Relaxed structures from a DFT study of interstitial N in Al2O3 (R-3c)

They can include metastable forms and reference structures, such as a clean host or a free molecule. Learned potentials proposed many of the starting structures, and made any amorphous part.

A periodic cell (Al76NO114, charge -3), relaxed in r2SCAN:
191
Lattice="4.7594 10.9914 -4.332 7.1392 -9.6175 -4.332 -11.8986 -1.3739 -4.332" pbc="T T T"
O -0.736 -1.486 -11.891
O 1.656 0.12 -11.914
O -0.903 1.38 -11.91
Al 0.029 0.007 -11.072
Al 0.004 -2.743 -10.582
Al -2.377 1.37 -10.589
Al 2.407 1.451 -10.509
O -3.991 -1.256 -9.77
O 3.303 -0.025 -9.754
O -3.841 4.102 -9.763
O -1.687 5.397 -9.755
O -1.655 -5.363 -9.746
O -3.839 -4.12 -9.731
O 0.918 -4.118 -9.74
O -1.646 -2.851 -9.739
O 3.103 -2.867 -9.741
O 0.734 -1.256 -9.741
O 5.505 -1.299 -9.717
O -1.446 0.008 -9.743
O -4.002 1.258 -9.737
O 0.726 1.281 -9.728
O -1.652 2.864 -9.748
O 0.817 4.203 -9.73
O 5.791 1.188 -9.459
O 2.842 3.018 -9.538
Al 4.658 2.621 -9.172
Al -4.76 -5.499 -8.895
Al -0.001 -5.528 -8.911
Al -2.381 -1.363 -8.903
Al 2.395 -1.368 -8.908
Al 7.142 -1.376 -8.888
Al -4.764 2.74 -8.92
Al -0.002 2.783 -8.894
Al -2.418 6.871 -8.902
Al 4.817 -0.019 -8.454
Al -4.804 8.243 -8.476
Al -4.716 -8.249 -8.415
Al -2.38 -4.113 -8.41
Al 2.373 -4.124 -8.426
Al -4.776 0.009 -8.419
Al 0.003 0.016 -8.422
Al 9.526 -0.006 -8.414
Al -2.389 4.125 -8.426
Al 2.365 4.176 -8.301
Al -0.098 -8.343 -8.116
O -5.609 -1.423 -7.709
O -3.055 -8.352 -7.555
O -5.49 -6.765 -7.591
O -0.773 -6.7 -7.555
O -3.317 -5.477 -7.57
O 1.456 -5.495 -7.574
O -5.505 -4.236 -7.571
O -0.728 -4.211 -7.582
O 4.033 -4.236 -7.586
O 6.423 -2.668 -7.565
O -3.105 -2.632 -7.571
O 1.65 -2.632 -7.589
O -0.917 -1.363 -7.583
O 3.841 -1.375 -7.583
O 8.616 -1.391 -7.575
O -3.105 -0.101 -7.574
O 1.651 -0.103 -7.578
O -0.736 1.494 -7.579
O 4.014 1.49 -7.638
O 8.802 1.485 -7.585
O -5.47 1.555 -7.649
O -3.285 2.761 -7.578
O -5.477 4.041 -7.592
O -0.749 4.025 -7.568
O 8.797 4.005 -7.588
O -7.867 5.601 -7.576
O -3.111 5.585 -7.577
O 1.62 5.643 -7.551
O -5.695 6.867 -7.578
O -0.928 6.874 -7.582
O -3.148 8.06 -7.583
O 6.436 -0.176 -7.512
O 1.413 2.776 -7.514
O 6.257 2.774 -7.499
O 4.013 4.049 -7.53
Al -2.467 9.74 -6.945
Al -7.142 -6.88 -6.75
Al 2.384 -6.876 -6.738
Al -2.437 -6.827 -6.654
Al -4.815 -2.693 -6.748
Al 0.006 -2.738 -6.748
Al 4.766 -2.745 -6.743
Al 9.524 -2.745 -6.727
Al -7.104 1.385 -6.688
Al -2.378 1.387 -6.737
Al 2.395 1.381 -6.733
Al 7.133 1.364 -6.732
Al -4.756 5.504 -6.741
Al -0.032 5.511 -6.722
Al 4.754 5.494 -6.732
O -0.58 -9.05 -6.496
Al -0.025 -5.489 -6.254
Al 4.759 -5.505 -6.256
Al -4.803 -5.449 -6.253
Al -2.388 -1.369 -6.26
Al 2.4 -1.368 -6.257
Al -9.515 2.768 -6.272
Al -4.763 2.752 -6.264
Al 4.781 2.753 -6.326
Al 7.131 6.84 -6.266
Al -2.386 6.908 -6.255
Al 2.418 -9.651 -6.222
Al 7.133 -1.372 -6.229
Al 0.007 2.753 -6.241
Al 2.37 6.875 -6.245
Al -7.264 -1.18 -5.76
O -6.071 0.165 -5.737
O -9.04 -1.646 -5.607
O 3.284 -2.787 -5.454
O -8.631 1.445 -5.479
O 3.137 -8.121 -5.418
O 0.896 -6.889 -5.42
O 5.691 -6.871 -5.416
O 3.099 -5.621 -5.425
O 7.87 -5.604 -5.411
O -1.676 -5.54 -5.4
O -8.814 -4.073 -5.43
O -4.061 -3.98 -5.406
O 0.719 -4.017 -5.422
O 5.488 -4.032 -5.412
O -6.255 -2.711 -5.393
O -1.458 -2.735 -5.416
O -4.005 -1.489 -5.398
O 0.732 -1.494 -5.43
O 5.479 -1.521 -5.425
O -1.636 0.115 -5.422
O 3.119 0.115 -5.413
O -3.777 1.416 -5.408
O 0.921 1.372 -5.417
O 5.67 1.371 -5.415
O 3.12 2.631 -5.424
O -6.393 2.672 -5.433
O -1.626 2.652 -5.403
O -4.027 4.237 -5.412
O 0.729 4.247 -5.402
O 5.484 4.251 -5.417
O -1.464 5.501 -5.414
O 3.285 5.51 -5.403
O 5.481 6.747 -5.421
O 0.726 6.759 -5.403
O 3.11 8.338 -5.407
O 0.982 9.587 -5.402
Al -9.475 -0.036 -4.674
Al 4.771 -8.239 -4.572
Al -2.405 -4.087 -4.572
Al 2.372 -4.146 -4.588
Al -4.733 0.041 -4.591
Al 0.007 -0.001 -4.584
Al -2.38 4.13 -4.574
Al 2.397 4.11 -4.575
Al 4.742 8.216 -4.565
Al 4.775 -0.022 -4.452
Al 2.344 -6.915 -4.08
Al -0.017 -2.758 -4.103
Al 4.752 -2.763 -4.112
Al -4.769 -2.727 -4.081
N -7.771 -0.441 -4.146
Al -2.363 1.383 -4.088
Al 2.402 1.363 -4.083
Al 0.007 5.492 -4.084
Al 4.769 5.483 -4.092
O 1.643 -5.395 -3.26
O 3.829 -4.15 -3.272
O 1.628 -2.898 -3.28
O -0.74 -1.273 -3.265
O 3.993 -1.34 -3.342
O 1.418 -0.026 -3.305
O -5.442 1.267 -3.254
O 1.636 2.86 -3.275
O 3.842 4.132 -3.268
O -0.932 -4.115 -3.243
O -3.106 -2.856 -3.245
O -5.423 -1.261 -3.203
O -3.265 0.008 -3.242
O -0.727 1.263 -3.247
O 4.012 1.252 -3.191
O -3.097 2.868 -3.246
O -0.917 4.12 -3.245
O 1.651 5.387 -3.237
Al 2.391 -1.431 -2.521
Al -2.368 -1.377 -2.401
Al 0.005 2.742 -2.407
Al 0.015 -0.027 -1.929
O 0.829 -1.437 -1.09
O -1.635 -0.11 -1.079
O 0.729 1.485 -1.095
